Relaxed crystal structures

Na2SrTa2O7 (I4/mmm), relaxed in r2SCAN:
{"group": "I4/mmm", "cell": {"a": 3.995, "c": 19.726}, "sites": [["Na", "4d", 0, 0.5, 0.25], ["Sr", "2a", 0, 0, 0], ["Ta", "4e", 0, 0, 0.395], ["O", "2b", 0, 0, 0.5], ["O", "4e", 0, 0, 0.3001], ["O", "8g", 0, 0.5, 0.0955]]}

Na2SrTa2O7 (I4/mmm), relaxed in r2SCAN:
{"group": "I4/mmm", "cell": {"a": 3.95, "c": 20.479}, "sites": [["Na", "4e", 0, 0, 0.1965], ["Sr", "2a", 0, 0, 0], ["Ta", "4e", 0, 0, 0.3963], ["O", "2b", 0, 0, 0.5], ["O", "4e", 0, 0, 0.3063], ["O", "8g", 0, 0.5, 0.0939]]}

Ba2SrZr2O7 (I4/mmm), relaxed in r2SCAN:
{"group": "I4/mmm", "cell": {"a": 4.175, "c": 21.731}, "sites": [["Ba", "4e", 0, 0, 0.1855], ["Sr", "2a", 0, 0, 0], ["Zr", "4e", 0, 0, 0.4044], ["O", "2b", 0, 0, 0.5], ["O", "4e", 0, 0, 0.3072], ["O", "8g", 0, 0.5, 0.0933]]}

Na2SrTa2O7 (I4/mmm), relaxed in PBE0:
{"group": "I4/mmm", "cell": {"a": 3.988, "c": 19.826}, "sites": [["Na", "4d", 0, 0.5, 0.25], ["Sr", "2a", 0, 0, 0], ["Ta", "4e", 0, 0, 0.3956], ["O", "2b", 0, 0, 0.5], ["O", "4e", 0, 0, 0.3014], ["O", "8g", 0, 0.5, 0.0948]]}

SrLa2Ga2O7 (I4/mmm), relaxed in r2SCAN:
{"group": "I4/mmm", "cell": {"a": 3.846, "c": 20.748}, "sites": [["La", "4e", 0, 0, 0.1813], ["Sr", "2a", 0, 0, 0], ["Ga", "4e", 0, 0, 0.4078], ["O", "2b", 0, 0, 0.5], ["O", "4e", 0, 0, 0.2963], ["O", "8g", 0, 0.5, 0.102]]}

SrBi2Al2O7 (I4/mmm), relaxed in r2SCAN:
{"group": "I4/mmm", "cell": {"a": 3.741, "c": 20.103}, "sites": [["Bi", "4e", 0, 0, 0.1802], ["Sr", "2a", 0, 0, 0], ["Al", "4e", 0, 0, 0.4072], ["O", "2b", 0, 0, 0.5], ["O", "4e", 0, 0, 0.3023], ["O", "8g", 0, 0.5, 0.1006]]}

SrBi2Al2O7 (I4/mmm), relaxed in r2SCAN:
{"group": "I4/mmm", "cell": {"a": 3.8, "c": 20.968}, "sites": [["Bi", "4e", 0, 0, 0.1874], ["Sr", "2a", 0, 0, 0], ["Al", "4e", 0, 0, 0.4154], ["O", "2b", 0, 0, 0.5], ["O", "4d", 0, 0.5, 0.25], ["O", "8g", 0, 0.5, 0.0987]]}

SrBi2Al2O7 (C2/m), relaxed in r2SCAN:
{"group": "C2/m", "cell": {"a": 5.394, "b": 5.321, "c": 10.348, "beta": 102.25}, "sites": [["Bi", "4i", 0.2129, 0, 0.359], ["Sr", "2a", 0, 0, 0], ["Al", "4i", 0.5774, 0, 0.1826], ["O", "2b", 0, 0.5, 0], ["O", "4i", 0.6281, 0, 0.3879], ["O", "8j", 0.3181, 0.2434, 0.1979]]}
